Relaxed surfaces of MgNb2B5 (R-3m)

Miller indices refer to the conventional cell with roughly a = 3.1 Å, c = 57.9 Å. A slab's termination, or an adsorbate's site, needn't be the most stable one. Unless it was free, the lattice is the bulk crystal's, which may come from another functional.

A (0001) slab (10 B, 2 Mg and 4 Nb atoms), relaxed in RPBE:
16
Lattice="3.1117 0 0 -1.5559 2.6948 0 0 0 31.8161" pbc="T T F"
Mg 0 0 7.361
B 1.556 0.898 9.189
B 0 1.797 9.189
Nb 0 0 10.922
B 1.556 0.898 12.562
B 0 1.797 12.561
Nb 0 0 14.245
B 1.556 0.898 15.908
B 0 1.797 15.908
Nb 0 0 17.571
B 1.556 0.898 19.255
B 0 1.797 19.255
Nb 0 0 20.894
B 1.556 0.898 22.627
B 0 1.797 22.627
Mg 0 0 24.455

A (0001) slab with H added as an adsorbate (30 B, 1 H, 6 Mg and 12 Nb atoms), relaxed in RPBE with the first 39 atoms held:
49
Lattice="0 5.3897 0 -4.6676 2.6948 0 0 0 31.8161" pbc="T T F"
Mg 0 0 6.111
Mg -1.556 2.695 6.111
Mg -3.112 5.39 6.111
B -1.556 0.898 7.939
B -3.112 1.797 7.939
B 0 1.797 7.939
B -3.112 3.593 7.939
B 0 3.593 7.939
B -1.556 4.491 7.939
Nb 0 0 9.672
Nb -1.556 2.695 9.672
Nb -3.112 5.39 9.672
B -1.556 0.898 11.312
B -3.112 1.797 11.311
B 0 1.797 11.311
B -3.112 3.593 11.312
B 0 3.593 11.312
B -1.556 4.491 11.311
Nb 0 0 12.995
Nb -1.556 2.695 12.995
Nb -3.112 5.39 12.995
B -1.556 0.898 14.658
B -3.112 1.797 14.658
B 0 1.797 14.658
B -3.112 3.593 14.658
B 0 3.593 14.658
B -1.556 4.491 14.658
Nb 0 0 16.321
Nb -1.556 2.695 16.321
Nb -3.112 5.39 16.321
B -1.556 0.898 18.005
B -3.112 1.797 18.005
B 0 1.797 18.005
B -3.112 3.593 18.005
B 0 3.593 18.005
B -1.556 4.491 18.005
Nb 0 0 19.644
Nb -1.556 2.695 19.644
Nb -3.112 5.39 19.644
B -1.556 0.898 21.373
B 0 1.803 21.385
B -3.112 3.593 21.373
B 0 3.593 21.356
B -1.551 4.488 21.385
B -3.117 7.183 21.385
Mg -1.521 2.715 23.212
Mg 0 5.35 23.212
Mg -3.147 5.41 23.212
H 0 3.593 24.222

A (0001) slab with H added as an adsorbate (30 B, 1 H, 6 Mg and 12 Nb atoms), relaxed in RPBE with the first 39 atoms held:
49
Lattice="0 5.3897 0 -4.6676 2.6948 0 0 0 31.8161" pbc="T T F"
Mg 0 0 6.111
Mg -1.556 2.695 6.111
Mg -3.112 5.39 6.111
B -1.556 0.898 7.939
B -3.112 1.797 7.939
B 0 1.797 7.939
B -3.112 3.593 7.939
B 0 3.593 7.939
B -1.556 4.491 7.939
Nb 0 0 9.672
Nb -1.556 2.695 9.672
Nb -3.112 5.39 9.672
B -1.556 0.898 11.312
B -3.112 1.797 11.312
B 0 1.797 11.312
B -3.112 3.593 11.312
B 0 3.593 11.312
B -1.556 4.491 11.312
Nb 0 0 12.995
Nb -1.556 2.695 12.995
Nb -3.112 5.39 12.995
B -1.556 0.898 14.658
B -3.112 1.797 14.658
B 0 1.797 14.658
B -3.112 3.593 14.658
B 0 3.593 14.658
B -1.556 4.491 14.658
Nb 0 0 16.321
Nb -1.556 2.695 16.321
Nb -3.112 5.39 16.321
B -1.556 0.898 18.005
B -3.112 1.797 18.005
B 0 1.797 18.005
B -3.112 3.593 18.005
B 0 3.593 18.005
B -1.556 4.491 18.005
Nb 0 0 19.644
Nb -1.556 2.695 19.644
Nb -3.112 5.39 19.644
B -0.004 1.802 21.382
B -3.105 3.593 21.382
B -0.001 3.594 21.37
B -1.554 4.491 21.37
B -1.552 6.282 21.382
B -3.119 7.186 21.382
Mg -1.544 2.716 23.191
Mg -3.112 5.39 23.199
Mg -0.012 5.369 23.191
H -0.778 4.042 24.345

A (0001) slab with CH3 added as an adsorbate (30 B, 1 C, 3 H, 6 Mg and 12 Nb atoms), relaxed in RPBE with the first 39 atoms held:
52
Lattice="0 5.3897 0 -4.6676 2.6948 0 0 0 31.8161" pbc="T T F"
Mg 0 0 6.111
Mg -1.556 2.695 6.111
Mg -3.112 5.39 6.111
B -1.556 0.898 7.939
B -3.112 1.797 7.939
B 0 1.797 7.939
B -3.112 3.593 7.939
B 0 3.593 7.939
B -1.556 4.491 7.939
Nb 0 0 9.672
Nb -1.556 2.695 9.672
Nb -3.112 5.39 9.672
B -1.556 0.898 11.312
B -3.112 1.797 11.311
B 0 1.797 11.311
B -3.112 3.593 11.312
B 0 3.593 11.312
B -1.556 4.491 11.311
Nb 0 0 12.995
Nb -1.556 2.695 12.995
Nb -3.112 5.39 12.995
B -1.556 0.898 14.658
B -3.112 1.797 14.658
B 0 1.797 14.658
B -3.112 3.593 14.658
B 0 3.593 14.658
B -1.556 4.491 14.658
Nb 0 0 16.321
Nb -1.556 2.695 16.321
Nb -3.112 5.39 16.321
B -1.556 0.898 18.005
B -3.112 1.797 18.005
B 0 1.797 18.005
B -3.112 3.593 18.005
B 0 3.593 18.005
B -1.556 4.491 18.005
Nb 0 0 19.644
Nb -1.556 2.695 19.644
Nb -3.112 5.39 19.644
B -3.112 1.797 21.376
B 0 1.797 21.376
B -3.106 3.596 21.388
B -0.005 3.596 21.388
B -1.556 4.491 21.367
B -1.556 6.282 21.388
Mg -1.556 2.766 23.168
Mg -3.05 5.354 23.168
Mg -0.062 5.354 23.168
C -1.556 4.491 24.972
H -1.556 3.49 25.447
H -2.423 4.992 25.447
H -0.689 4.992 25.447

A (0001) slab with CH3 added as an adsorbate (30 B, 1 C, 3 H, 6 Mg and 12 Nb atoms), relaxed in RPBE with the first 39 atoms held:
52
Lattice="0 5.3897 0 -4.6676 2.6948 0 0 0 31.8161" pbc="T T F"
Mg 0 0 6.111
Mg -1.556 2.695 6.111
Mg -3.112 5.39 6.111
B -1.556 0.898 7.939
B -3.112 1.797 7.939
B 0 1.797 7.939
B -3.112 3.593 7.939
B 0 3.593 7.939
B -1.556 4.491 7.939
Nb 0 0 9.672
Nb -1.556 2.695 9.672
Nb -3.112 5.39 9.672
B -1.556 0.898 11.312
B -3.112 1.797 11.312
B 0 1.797 11.312
B -3.112 3.593 11.312
B 0 3.593 11.312
B -1.556 4.491 11.312
Nb 0 0 12.995
Nb -1.556 2.695 12.995
Nb -3.112 5.39 12.995
B -1.556 0.898 14.658
B -3.112 1.797 14.658
B 0 1.797 14.658
B -3.112 3.593 14.658
B 0 3.593 14.658
B -1.556 4.491 14.658
Nb 0 0 16.321
Nb -1.556 2.695 16.321
Nb -3.112 5.39 16.321
B -1.556 0.898 18.005
B -3.112 1.797 18.005
B 0 1.797 18.005
B -3.112 3.593 18.005
B 0 3.593 18.005
B -1.556 4.491 18.005
Nb 0 0 19.644
Nb -1.556 2.695 19.644
Nb -3.112 5.39 19.644
B -1.549 0.895 21.378
B -3.118 1.8 21.378
B -0.006 1.799 21.389
B -3.106 3.589 21.389
B -0.005 3.594 21.377
B -1.553 4.488 21.377
Mg -3.106 5.4 23.102
Mg -1.527 2.746 23.197
Mg -0.042 5.317 23.189
C -0.797 4.009 25.053
H -0.275 3.143 25.504
H -1.808 4.028 25.504
H -0.291 4.885 25.506

A (0001) slab with CH3 added as an adsorbate (30 B, 1 C, 3 H, 6 Mg and 12 Nb atoms), relaxed in RPBE with the first 39 atoms held:
52
Lattice="0 5.3897 0 -4.6676 2.6948 0 0 0 31.8161" pbc="T T F"
Mg 0 0 6.111
Mg -1.556 2.695 6.111
Mg -3.112 5.39 6.111
B -1.556 0.898 7.939
B -3.112 1.797 7.939
B 0 1.797 7.939
B -3.112 3.593 7.939
B 0 3.593 7.939
B -1.556 4.491 7.939
Nb 0 0 9.672
Nb -1.556 2.695 9.672
Nb -3.112 5.39 9.672
B -1.556 0.898 11.312
B -3.112 1.797 11.312
B 0 1.797 11.312
B -3.112 3.593 11.312
B 0 3.593 11.312
B -1.556 4.491 11.312
Nb 0 0 12.995
Nb -1.556 2.695 12.995
Nb -3.112 5.39 12.995
B -1.556 0.898 14.658
B -3.112 1.797 14.658
B 0 1.797 14.658
B -3.112 3.593 14.658
B 0 3.593 14.658
B -1.556 4.491 14.658
Nb 0 0 16.321
Nb -1.556 2.695 16.321
Nb -3.112 5.39 16.321
B -1.556 0.898 18.005
B -3.112 1.797 18.005
B 0 1.797 18.005
B -3.112 3.593 18.005
B 0 3.593 18.005
B -1.556 4.491 18.005
Nb 0 0 19.644
Nb -1.556 2.695 19.644
Nb -3.112 5.39 19.644
B -1.547 0.894 21.384
B -3.119 1.802 21.384
B -0.001 1.787 21.384
B -3.119 3.588 21.384
B -0.001 3.602 21.384
B -1.547 4.496 21.384
Mg -1.556 2.695 23.119
Mg -3.112 5.39 23.128
Mg 0 0 23.166
C 0 0 25.359
H -0.514 0.89 25.753
H -3.639 2.695 25.753
H -0.514 4.499 25.753
